Relaxed structures: amorphous SiO2/HfO2 with an oxide layer of 50% Al and 50% Te

Each slab has the added oxide between SiO2 below and HfO2 above. Learned potentials melted, quenched and relaxed it. DFT then relaxed only its middle, for up to 12 steps.

A slab (Al4Hf24O110Si24Te4), relaxed in r2SCAN:
166
Lattice="10.5 0 0 0 10.5 0 0 0 29" pbc="T T F"
O 6.88 1.986 5.115
O 9.453 3.037 5.105
O 0.9 5.006 5.208
O 8.8 5.603 5.329
O 7.811 8.13 5.35
O 8.746 0.333 5.488
O 3.539 5.602 5.506
O 6.226 5.941 5.608
Si 8.409 1.913 5.691
Si 9.922 4.499 5.725
O 1.839 7.519 5.719
O 4.389 0.881 5.767
O 4.967 3.49 5.814
Si 5.539 1.998 6.038
Si 2.026 5.938 5.972
Si 7.684 6.596 5.951
O 10.185 8.838 6.037
O 2.057 10.131 6.019
Si 4.941 5.082 6.125
Si 8.664 9.329 6.098
Si 1.22 8.806 6.462
Si 3.386 0.126 6.809
O 8.416 2.32 7.262
O 10.035 4.465 7.354
O 3.985 9.291 7.495
O 5.978 1.661 7.584
O 1.813 5.718 7.573
O 7.998 6.759 7.566
O 8.048 9.364 7.618
O 4.933 5.23 7.728
O 3.024 1.074 8.052
O 1.264 8.725 8.083
O 1.68 3.224 8.151
Si 0.859 4.606 8.268
O 5.887 7.891 8.277
Si 7.259 2.281 8.377
Si 7.469 8.053 8.418
Si 4.512 8.521 8.796
Si 2.825 2.398 8.924
O 6.807 3.726 8.938
Si 5.315 4.354 9.022
O 4.214 3.185 9.135
O 3.577 7.303 9.321
O 10.272 0.173 9.484
O 7.757 1.248 9.489
Si 0.77 9.364 9.501
O 0.485 4.882 9.822
O 7.798 8.036 9.989
O 4.874 9.399 10.13
O 5.223 5.375 10.259
O 0.09 8.121 10.313
Si 9.06 0.87 10.389
O 2.315 2.041 10.391
O 2.06 9.773 10.414
Si 3.969 6.333 10.573
O 2.723 5.437 10.989
O 9.339 2.15 11.31
Si 1.202 5.002 11.278
O 8.56 10.168 11.339
Si 7.906 8.73 11.445
Si 4.887 8.836 11.662
O 4.406 7.298 11.789
Si 0.059 7.743 11.893
Si 2.281 2.344 11.976
Si 2.157 9.915 12.034
O 6.518 3.153 12.062
O 0.476 6.188 12.133
O 1.282 3.636 12.155
O 6.441 8.859 12.172
O 8.98 7.866 12.354
O 3.726 9.66 12.476
O 1.758 0.895 12.575
O 3.736 2.717 12.575
Al 8.207 2.677 12.568
O 1.149 8.748 12.62
Te 5.469 1.741 12.73
O 7.608 1.292 13.45
O 8.697 3.936 13.656
O 5.41 1.833 14.611
O 9.641 9.739 14.563
Te 9.383 5.076 14.95
Al 6.994 1.1 15.08
Te 8.251 8.685 15.168
O 6.787 9.809 15.185
Te 2.376 7.08 15.398
O 0.561 7.518 15.427
O 0.179 3.916 15.61
O 0.506 1.111 16.23
Hf 0.495 9.698 16.225
O 8.136 5.064 16.336
O 2.568 8.721 16.431
O 7.863 1.559 16.473
O 2.56 5.572 16.46
Al 0.21 2.704 16.86
O 8.984 9.123 16.921
O 9.399 3.268 18.044
O 1.416 2.926 18.182
O 0.917 9.729 18.164
O 3.988 6.94 18.309
O 6.736 6.88 18.282
Hf 7.834 1.724 18.407
O 6.742 3.429 18.371
O 9.212 6.824 18.376
O 3.521 0.145 18.54
O 3.831 3.353 18.465
Hf 8.047 5.115 18.464
O 1.499 6.891 18.503
O 6.854 10.311 18.483
Hf 2.87 5.223 18.552
Hf 2.796 8.64 18.632
Hf 7.943 8.47 18.698
Al 2.941 1.836 19.002
O 9.513 1.343 19.612
Hf 0.166 3.255 19.8
Hf 0.094 6.789 19.844
Hf 5.375 3.443 19.892
Hf 5.406 6.894 19.851
Hf 5.302 10.499 19.888
O 9.511 4.946 19.954
O 4.334 8.7 20.017
O 9.496 8.717 19.982
Hf 0.25 10.296 19.953
O 4.264 5.201 20.094
O 1.535 4.923 20.176
O 1.579 1.549 20.276
O 4.272 1.722 20.268
O 6.772 1.661 20.29
O 6.819 5.165 20.27
O 6.818 8.501 20.374
O 1.613 8.66 20.367
O 0.411 3.338 21.976
O 5.661 3.343 21.985
O 0.409 6.841 21.976
O 5.661 6.843 21.983
O 0.412 10.343 21.98
O 5.663 10.345 21.984
O 2.942 3.344 22.172
O 8.19 3.345 22.178
O 2.941 6.842 22.176
O 8.191 6.846 22.183
O 2.942 10.342 22.175
O 8.192 10.347 22.178
Hf 1.827 1.592 22.457
Hf 7.076 1.596 22.467
Hf 1.828 5.091 22.458
Hf 7.079 5.095 22.468
Hf 1.829 8.592 22.46
Hf 7.079 8.597 22.466
Hf 4.412 3.342 23.567
Hf 9.666 3.342 23.565
Hf 4.415 6.841 23.568
Hf 9.668 6.843 23.568
Hf 4.414 10.342 23.567
Hf 9.666 10.345 23.567
O 0.464 1.593 23.936
O 5.712 1.593 23.944
O 0.464 5.091 23.933
O 5.713 5.094 23.943
O 0.464 8.588 23.936
O 5.712 8.592 23.94
O 3.269 1.595 23.983
O 8.521 1.596 23.992
O 3.269 5.092 23.989
O 8.523 5.093 23.994
O 3.27 8.593 23.99
O 8.522 8.599 23.994

A slab (Al4Hf24O110Si24Te4), relaxed in r2SCAN:
166
Lattice="10.5 0 0 0 10.5 0 0 0 30" pbc="T T F"
O 8.882 0.385 5.314
O 0.942 1.291 5.407
O 3.593 0.827 5.541
O 0.524 9.231 5.536
O 6.196 0.616 5.626
O 0.556 6.672 5.768
Si 10.387 0.167 5.894
O 2.601 3.229 6.049
Si 2.325 1.642 6.15
O 7.774 2.646 6.107
Si 7.65 1.052 6.16
O 9.667 4.363 6.265
O 2.803 8.039 6.273
Si 1.197 8.036 6.389
Si 4.857 0.524 6.524
O 7.023 5.058 6.53
O 5.389 7.23 6.456
Si 0.125 5.529 6.835
Si 8.195 3.984 6.886
O 4.294 5.002 6.861
Si 5.708 5.776 7.117
Si 4.173 8.086 7.133
O 4.696 9.592 7.226
Si 2.924 4.26 7.264
O 10.269 0.291 7.504
O 1.544 5.079 7.495
O 7.701 0.554 7.712
O 2.305 1.253 7.753
O 4.858 1.587 7.782
O 9.619 6.216 7.928
O 0.794 8.129 7.986
O 8.791 8.791 8.408
Si 8.999 10.402 8.414
O 8.339 3.732 8.483
O 3.883 7.493 8.627
Si 3.509 1.893 8.66
O 3.242 3.494 8.669
O 5.988 5.991 8.705
Si 9.894 7.629 8.665
Si 5.028 6.882 9.677
O 9.246 0.481 9.87
Si 8.501 3.831 10.088
O 3.457 1.359 10.16
O 10.01 7.184 10.207
Te 2.215 6.163 10.443
O 5.755 8.044 10.504
O 10.074 3.891 10.571
O 7.978 5.32 10.574
O 4.104 5.918 10.637
O 7.767 2.5 10.688
Si 8.27 0.965 11.08
O 7.096 10.292 11.126
Si 8.89 6.517 11.238
O 2.201 7.809 11.266
Si 6.747 8.761 11.602
Si 2.947 1.077 11.705
O 8.031 7.78 11.68
O 1.708 4.961 11.804
O 1.396 1.323 11.96
Si 0.129 4.449 12.034
O 3.363 10.026 12.014
O 9.049 1.013 12.447
O 9.793 5.819 12.373
Si 2.622 8.707 12.628
O 3.864 2.01 12.674
Al 0.064 1.652 13.05
O 6.188 8.845 13.11
O 10.489 3.39 13.168
O 1.225 9.051 13.298
O 3.648 7.867 13.507
O 5.789 5.981 13.926
Te 6.23 0.429 14.178
Si 3.955 2.537 14.224
O 5.203 3.531 14.263
O 0.126 0.974 14.678
Hf 5.239 7.695 14.716
Al 0.753 9.803 14.768
O 2.526 2.795 14.869
O 4.605 1.213 15.065
O 7.699 0.812 15.228
Te 6.25 4.84 15.384
O 5.694 9.595 15.386
O 10.06 8.878 15.595
O 2.146 10.353 15.672
O 10.106 3.196 16.018
O 3.834 8.08 16.205
Hf 1.453 1.751 16.274
O 9.47 6.306 16.334
O 6.617 6.813 16.254
O 4.766 4.978 16.524
Hf 8.739 1.72 16.66
Te 0.47 4.745 16.697
Si 10.191 7.731 16.669
Hf 4.005 10.275 16.691
O 1.287 7.417 16.985
O 7.466 3.027 17.203
Si 2.832 7.709 17.418
O 1.73 3.47 17.547
O 10.471 1.106 17.633
O 2.975 1.327 17.557
O 5.485 0.004 17.864
Hf 7.659 6.72 18.123
O 9.409 8.124 18.062
O 2.881 9.157 18.183
O 9.991 4.798 18.313
O 3.379 6.433 18.259
Al 4.851 5.055 18.353
O 8.128 0.95 18.489
O 6.661 5.079 18.605
O 4.722 3.274 18.686
O 6.605 8.127 18.819
Hf 2.886 2.598 19.208
Hf 6.838 2.934 19.158
Hf 6.761 10.083 19.286
Hf 9.945 0.959 19.719
O 0.837 2.369 19.922
O 0.837 9.821 19.934
Al 2.659 9.773 19.908
O 6.031 1.331 20.049
O 0.881 6.648 20.046
Hf 10.044 8.087 20.049
Hf 0.122 4.279 20.138
O 4.574 5.301 20.135
O 3.33 0.9 20.212
O 8.773 2.938 20.201
O 2.128 4.407 20.154
O 8.582 6.665 20.233
Hf 2.888 6.357 20.324
O 8.667 9.828 20.339
O 3.518 8.323 20.51
O 6.439 3.353 21.23
O 6.24 9.799 21.317
O 6.224 6.569 21.657
Hf 4.977 1.224 21.881
O 9.688 1.175 21.936
O 9.747 4.727 21.936
O 9.696 8.22 22.032
O 3.939 2.995 22.072
Hf 5.294 4.797 22.069
Hf 5.161 8.24 22.106
O 3.755 6.448 22.166
O 3.913 10.037 22.233
Hf 8.171 3.014 22.38
Hf 8.171 6.517 22.38
Hf 8.171 10.015 22.383
O 7.281 1.265 23.005
O 1.256 3.005 23.037
O 7.283 4.765 22.998
O 1.256 6.511 23.039
O 7.281 8.265 23.007
O 1.255 10.009 23.048
Hf 0.195 4.763 23.74
Hf 0.193 8.263 23.748
Hf 0.193 1.263 23.753
O 4.334 1.261 23.926
O 4.336 4.765 23.925
O 4.338 8.263 23.936
Hf 3.007 3.01 23.973
Hf 3.008 6.511 23.975
Hf 3.008 10.009 23.978
O 9.479 3.013 24.099
O 9.477 6.507 24.095
O 9.477 10.009 24.106
O 1.968 1.263 24.822
O 1.968 4.758 24.813
O 1.967 8.257 24.82

A slab (Al4Hf24O110Si24Te4), relaxed in r2SCAN:
166
Lattice="10.5 0 0 0 10.5 0 0 0 29" pbc="T T F"
O 8.595 2.858 5.145
O 0.786 3.398 5.321
O 10.207 0.818 5.409
O 5.875 2.416 5.466
O 2.65 5.409 5.483
O 3.262 2.797 5.62
Si 10.053 2.413 5.747
O 3.583 8.041 5.693
O 1.741 9.798 5.685
O 4.184 0.282 5.905
Si 7.246 3.088 6.046
Si 2.167 3.931 6.024
O 9.866 8.601 6.103
Si 4.482 1.883 6.15
Si 0.245 10.005 6.219
O 7.181 4.684 6.328
O 5.073 6.066 6.257
Si 3.532 6.531 6.297
O 7.477 7.368 6.295
Si 3.209 9.513 6.28
Si 6.567 6.095 6.832
Si 8.673 8.107 7.127
O 10.048 2.59 7.357
O 7.49 2.323 7.455
O 4.572 2.184 7.739
O 2.063 4.099 7.659
O 2.935 6.519 7.817
O 0.291 10.341 7.809
O 3.147 9.309 7.883
O 8.343 9.506 7.922
Si 8.811 2.454 8.377
O 8.938 7.068 8.396
O 6.499 6.269 8.453
Si 2.335 5.307 8.729
Si 9.527 10.202 8.819
Si 3.844 2.652 9.138
O 8.908 1.12 9.223
O 2.85 1.279 9.312
O 9.137 3.738 9.28
Si 3.389 10.195 9.258
O 3.381 4.237 9.539
O 0.894 5.55 9.464
Si 7.821 6.634 9.511
O 4.946 10.37 9.749
O 5.076 2.496 10.178
Si 10.094 4.709 10.158
O 9.788 9.482 10.238
O 2.813 9.149 10.368
O 8.852 5.777 10.488
O 7.098 7.69 10.568
Si 5.42 1.043 10.785
O 6.962 0.789 11.121
O 0.113 1.269 11.183
O 0.445 3.858 11.279
Si 10.034 10.343 11.607
O 4.754 7.764 11.785
Si 3.299 8.579 11.808
Si 6.399 7.755 12.034
Si 0.704 2.447 12.117
O 8.251 3.007 12.051
O 4.747 1.062 12.253
O 2.254 1.902 12.319
O 2.17 7.463 12.281
O 0.6 9.497 12.442
O 8.838 0.056 12.675
Te 7.586 1.539 12.807
O 9.945 7.174 12.788
O 7.239 6.631 12.922
O 3.138 9.802 12.854
Si 0.795 8.018 12.991
Si 3.348 0.938 13.069
O 6.455 9.001 13.181
Te 3.297 4.989 13.38
O 0.073 2.573 13.572
O 4.03 3.33 13.704
Si 8.731 6.516 13.684
O 1.557 4.903 14.09
O 9.157 5.074 14.138
Al 0.013 4.032 14.517
O 1.123 8.155 14.595
O 3.501 1.061 14.673
O 4.178 8.219 14.652
O 4.03 5.612 14.979
O 8.571 7.509 15.012
Te 6.108 8.387 14.983
Al 4.035 2.61 15.363
Te 2.626 8.61 15.68
O 6.196 10.015 15.837
O 5.564 3.073 16.057
O 0.001 3.617 16.191
O 2.829 3.438 16.381
O 2.313 6.88 16.418
Al 3.117 5.2 16.472
Al 8.927 7.461 16.705
O 7.472 8.06 17.543
O 9.593 6.058 17.552
Hf 1.021 3.036 17.686
O 10.01 8.599 17.674
O 2.115 1.243 17.768
O 7.307 1.508 17.767
O 4.407 5.38 17.759
O 4.856 8.467 17.831
O 4.793 1.35 17.889
O 10.111 1.379 17.925
Hf 6.091 3.15 17.904
O 7.078 5.028 17.853
O 1.781 5.054 17.939
O 2.018 8.681 17.994
Hf 6.078 10.319 17.971
Hf 0.95 6.873 18.235
Hf 6.038 6.698 18.297
Hf 0.862 10.317 18.401
Hf 8.683 1.57 19.292
Hf 8.69 5.01 19.27
Hf 3.462 1.495 19.381
Hf 8.699 8.455 19.436
Hf 3.53 8.566 19.448
O 7.587 10.136 19.358
O 2.332 3.172 19.515
O 7.624 3.277 19.546
O 10.137 3.501 19.465
Hf 3.329 4.931 19.464
O 4.856 3.348 19.689
O 2.383 6.803 19.673
O 7.551 6.773 19.724
O 4.908 10.207 19.806
O 2.324 10.299 19.841
O 4.874 6.807 19.905
O 10.178 6.864 19.871
O 10.06 10.184 19.905
O 3.749 1.536 21.502
O 9 1.542 21.496
O 3.745 5.039 21.5
O 8.994 5.041 21.497
O 3.748 8.54 21.503
O 8.997 8.533 21.5
O 1.025 1.534 21.698
O 6.277 1.536 21.689
O 1.023 5.036 21.702
O 6.273 5.036 21.69
O 1.025 8.53 21.701
O 6.274 8.537 21.691
Hf 5.159 3.285 21.981
Hf 10.41 3.285 21.984
Hf 5.159 6.786 21.98
Hf 10.409 6.783 21.989
Hf 5.158 10.286 21.984
Hf 10.412 10.283 21.983
Hf 2.496 1.533 23.087
Hf 7.746 1.536 23.079
Hf 2.497 5.034 23.088
Hf 7.743 5.035 23.081
Hf 2.496 8.532 23.09
Hf 7.744 8.534 23.082
O 9.038 10.289 23.45
O 1.348 3.284 23.514
O 3.789 3.285 23.453
O 6.596 3.286 23.507
O 9.037 3.288 23.452
O 1.349 6.783 23.52
O 3.792 6.786 23.456
O 6.597 6.786 23.505
O 9.038 6.785 23.461
O 1.347 10.282 23.512
O 3.79 10.288 23.459
O 6.597 10.286 23.508

A slab (Al4Hf24O110Si24Te4), relaxed in r2SCAN:
166
Lattice="10.5 0 0 0 10.5 0 0 0 29" pbc="T T F"
O 2.804 2.815 5.189
O 8.186 3.61 5.17
O 5.684 2.677 5.337
O 4.209 0.537 5.4
O 9.304 6.249 5.427
O 0.268 4.088 5.51
O 7.726 0.898 5.554
O 0.856 7.983 5.612
Si 4.201 2.12 5.762
Si 7.235 2.443 5.845
Si 9.264 4.665 5.844
O 6.186 9.282 5.833
O 3.549 8.567 5.92
O 8.827 8.846 5.853
Si 1.425 3.113 6.081
Si 9.853 7.605 6.163
Si 4.667 9.713 6.221
Si 7.643 9.903 6.246
O 0.707 1.694 6.475
Si 2.077 8.446 6.595
O 1.689 9.894 7.2
O 4.124 2.274 7.368
O 8.797 4.752 7.398
O 7.365 2.613 7.467
O 1.978 3.761 7.466
Si 0.971 0.713 7.758
O 2.145 7.383 7.828
O 10.065 7.369 7.79
O 4.688 10.034 7.809
O 7.71 10.076 7.857
Si 2.926 2.761 8.335
Si 7.881 3.848 8.385
O 10.11 0.345 8.52
O 1.993 1.491 8.765
Si 0.854 7.152 8.793
O 6.59 4.599 9
Si 8.654 10.449 9.098
Si 4.442 10.095 9.406
O 8.906 3.528 9.592
O 3.494 3.552 9.585
O 0.982 5.809 9.734
O 2.885 9.794 9.835
O 0.876 8.257 9.934
O 7.91 1.091 9.987
O 4.739 1.063 10.062
O 5.36 9.087 10.212
O 8.989 9.292 10.184
O 5.41 6.505 10.401
Si 6.271 5.198 10.483
Si 1.958 8.998 10.874
Si 3.771 3.739 11.147
Si 8.862 4.049 11.125
O 7.737 5.226 11.241
Si 1.116 5.385 11.316
Al 4.819 7.846 11.274
O 5.309 4.199 11.353
Si 7.853 1.347 11.59
O 10.346 4.423 11.608
Si 9.671 9.528 11.636
Si 4.781 1.158 11.694
O 2.558 4.683 11.656
O 2.986 8.035 11.741
O 0.805 9.797 11.761
O 8.401 2.797 12.029
O 6.344 1.271 12.144
O 3.777 2.4 12.058
O 8.901 0.318 12.296
O 1.043 6.462 12.525
O 9.217 8.261 12.521
O 4.174 10.458 12.538
O 5.437 7.895 12.906
Al 4.812 9.332 13.641
Hf 2.123 7.209 13.983
Si 9.322 8.094 14.11
O 8.902 6.583 14.507
O 0.419 8.338 14.497
Te 5.742 6.008 14.582
O 3.391 8.752 14.607
O 3.793 6.011 14.715
O 0.707 3.545 14.84
O 8.685 3.726 14.839
O 8.447 9.239 14.883
O 5.749 9.931 15.031
Te 9.317 2.009 15.213
O 7.588 1.206 15.33
Te 2.483 3.247 15.345
Hf 9.926 5.228 15.468
O 1.318 6.067 15.517
O 5.992 7.535 15.592
Si 7.263 10.118 15.622
O 6.158 4.891 16.08
O 2.266 1.647 16.284
Hf 4.388 8.605 16.37
Te 0.456 9.143 16.694
O 9.528 2.318 17.042
O 2.22 4.093 17.039
O 9.845 7.683 17.042
O 2.173 8.186 17.029
O 7.355 9.846 17.205
O 9.053 5.114 17.26
Al 7.226 4.912 17.468
Hf 2.45 6.079 17.458
O 4.358 6.953 17.544
O 4.432 10.165 17.48
O 4.343 3.097 18.106
O 10.053 10.07 18.165
Hf 2.564 2.155 18.324
O 7.273 3.418 18.445
O 7.145 6.391 18.462
O 0.864 6.316 18.677
O 2.217 0.174 18.792
Hf 9.358 3.054 18.945
Hf 9.228 6.699 18.888
O 0.815 2.6 19.113
Hf 7.585 10.016 19.178
O 3.18 5.919 19.398
Hf 5.224 6.759 19.434
Hf 4.39 10.183 19.407
O 6.147 0.909 19.468
O 5.964 8.781 19.485
Hf 5.589 2.974 19.565
Hf 0.564 10.371 19.844
O 8.996 1.245 19.903
O 9.194 4.911 19.9
Al 1.95 7.19 19.905
O 8.669 8.409 19.908
O 3.781 1.602 20.027
O 3.505 8.343 20.005
O 0.793 8.496 20.04
O 5.472 4.911 20.054
O 2.139 3.209 21.607
O 7.389 3.217 21.61
O 2.144 6.715 21.606
O 7.392 6.713 21.612
O 2.142 10.22 21.61
O 7.393 10.214 21.611
O 4.668 3.212 21.804
O 9.917 3.215 21.806
O 4.67 6.715 21.808
O 9.92 6.713 21.8
O 4.672 10.214 21.801
O 9.919 10.214 21.808
Hf 3.553 1.463 22.094
Hf 8.805 1.463 22.094
Hf 3.557 4.963 22.09
Hf 8.803 4.964 22.095
Hf 3.558 8.465 22.092
Hf 8.806 8.463 22.095
Hf 0.891 3.212 23.194
Hf 6.138 3.213 23.194
Hf 0.892 6.712 23.189
Hf 6.142 6.713 23.197
Hf 0.891 10.213 23.196
Hf 6.141 10.213 23.194
O 2.184 1.465 23.57
O 4.992 1.463 23.62
O 7.433 1.466 23.565
O 10.243 1.464 23.622
O 2.186 4.963 23.56
O 4.993 4.963 23.619
O 7.435 4.965 23.57
O 10.245 4.966 23.62
O 2.186 8.465 23.562
O 4.994 8.467 23.622
O 7.436 8.463 23.568
O 10.245 8.461 23.62

A slab (Al4Hf24O110Si24Te4), relaxed in r2SCAN:
166
Lattice="10.5 0 0 0 10.5 0 0 0 29" pbc="T T F"
O 7.322 1.73 5.158
O 6.641 9.567 5.238
O 9.236 10.458 5.267
O 7.495 7.1 5.424
O 0.609 8.67 5.383
O 7.77 4.581 5.476
O 1.306 0.767 5.627
Si 7.697 0.242 5.711
O 10.034 6.24 5.69
O 4.83 7.526 5.826
O 2.22 6.694 5.884
Si 0.179 10.134 5.922
Si 6.352 8.117 5.97
O 3.028 2.708 6.097
Si 7.357 3.101 6.065
Si 8.454 5.959 6.066
O 4.219 4.967 6.186
Si 0.727 7.261 6.184
Si 3.73 6.478 6.45
O 5.844 3.1 6.682
Si 1.938 1.7 6.799
Si 4.263 3.494 6.853
O 8.655 2.882 6.994
O 7.672 0.173 7.345
O 0.671 2.4 7.6
O 6.643 8.289 7.553
O 0.143 10.117 7.552
O 8.443 6.073 7.7
O 0.541 7.594 7.785
O 2.887 0.908 7.885
O 3.634 6.554 8.048
Si 9.725 2.888 8.181
O 3.903 3.24 8.445
Si 7.491 9.409 8.354
Si 0.024 8.908 8.633
O 8.915 8.727 8.737
O 10.012 4.357 8.816
Si 3.691 1.739 9.041
Si 8.955 5.532 9.121
O 5.023 0.89 9.283
O 9.185 1.864 9.316
Si 3.465 6.846 9.669
O 6.989 9.919 9.749
O 7.754 4.852 10.003
O 0.55 9.535 10.01
O 9.729 6.563 10.101
O 2.122 7.698 10.094
O 4.689 7.796 10.234
Si 6.088 0.526 10.447
O 3.033 1.967 10.481
O 3.223 5.565 10.662
Si 9.447 1.666 10.904
Si 1.751 9.039 10.927
O 0.554 1.551 11.1
O 6.653 1.868 11.096
O 3.158 9.773 11.089
O 8.918 0.305 11.546
Si 8.005 4.315 11.523
Si 4.51 8.876 11.459
Si 1.911 2.194 11.6
O 8.976 3.039 11.634
Si 9.89 6.58 11.729
O 5.529 10.099 11.674
O 1.677 3.757 11.804
Si 2.247 5.244 11.956
O 0.95 6.227 12.077
O 6.569 4.186 12.297
O 8.828 5.487 12.313
O 9.454 7.99 12.294
O 1.101 9.439 12.467
Al 9.67 9.654 12.589
O 4.253 8.165 12.841
Te 5.826 2.539 12.912
O 2.374 1.476 12.99
O 3.051 5.27 13.355
O 7.36 2.224 13.929
Te 2.401 10.234 13.872
O 9.367 10.332 14.157
O 4.914 3.542 14.373
Al 4.036 7.604 14.457
Si 4.076 4.901 14.604
O 5.038 6.192 14.633
Al 8.002 0.807 14.69
O 7.4 7.759 14.74
O 2.311 7.972 14.718
O 9.867 6.036 14.942
O 6.551 10.329 14.912
Te 7.988 5.932 14.983
O 1.27 0.352 15.151
O 4.698 8.601 15.804
Al 10.235 10.328 15.939
O 3.264 4.921 16
Hf 0.852 7.103 15.952
O 10.275 8.607 16.035
Te 6.547 8.913 16.105
O 8.794 0.962 16.245
O 7.839 5.935 16.846
O 2.288 7.251 17.482
O 0.099 0.167 17.71
O 10.488 6.328 17.689
O 5.331 10.19 17.837
O 2.66 3.057 17.909
O 5.13 3.176 17.854
O 7.917 3.27 17.908
O 10.424 3.323 17.907
O 4.943 6.701 17.938
O 2.755 10.27 17.852
Hf 3.824 4.822 17.964
Hf 9.217 1.667 18.14
Hf 3.767 8.512 18.143
Hf 9.116 4.927 18.218
Hf 3.804 1.453 18.342
O 7.444 8.376 19.04
O 7.63 1.201 19.288
Hf 6.459 3.242 19.341
O 2.343 5.126 19.313
Hf 1.106 6.875 19.34
Hf 1.289 3.266 19.417
Hf 6.327 6.75 19.421
Hf 1.19 10.195 19.375
O 7.587 5.166 19.516
Hf 6.505 10.058 19.474
O 2.432 8.484 19.648
O 2.382 1.439 19.759
O 5.08 4.88 19.807
O 10.432 8.519 19.844
O 5.134 1.492 19.87
O 10.348 1.534 19.874
O 10.336 5.005 19.899
O 5.024 8.49 19.878
O 0.993 3.232 21.523
O 6.241 3.237 21.516
O 0.994 6.738 21.522
O 6.242 6.733 21.514
O 0.994 10.234 21.527
O 6.243 10.234 21.516
O 3.712 3.235 21.708
O 8.966 3.236 21.716
O 3.716 6.735 21.716
O 8.965 6.738 21.711
O 3.715 10.237 21.709
O 8.968 10.235 21.716
Hf 4.832 1.487 21.995
Hf 10.083 1.486 22.008
Hf 4.829 4.984 21.998
Hf 10.079 4.988 22.002
Hf 4.832 8.487 21.996
Hf 10.084 8.485 22.007
Hf 2.245 3.233 23.106
Hf 7.493 3.235 23.102
Hf 2.245 6.735 23.107
Hf 7.492 6.734 23.101
Hf 2.25 10.234 23.108
Hf 7.495 10.233 23.102
O 0.951 1.486 23.484
O 3.395 1.485 23.525
O 6.199 1.488 23.469
O 8.64 1.485 23.529
O 0.948 4.989 23.474
O 3.39 4.981 23.526
O 6.195 4.986 23.473
O 8.638 4.987 23.526
O 0.954 8.484 23.482
O 3.396 8.488 23.525
O 6.2 8.486 23.47
O 8.642 8.483 23.529
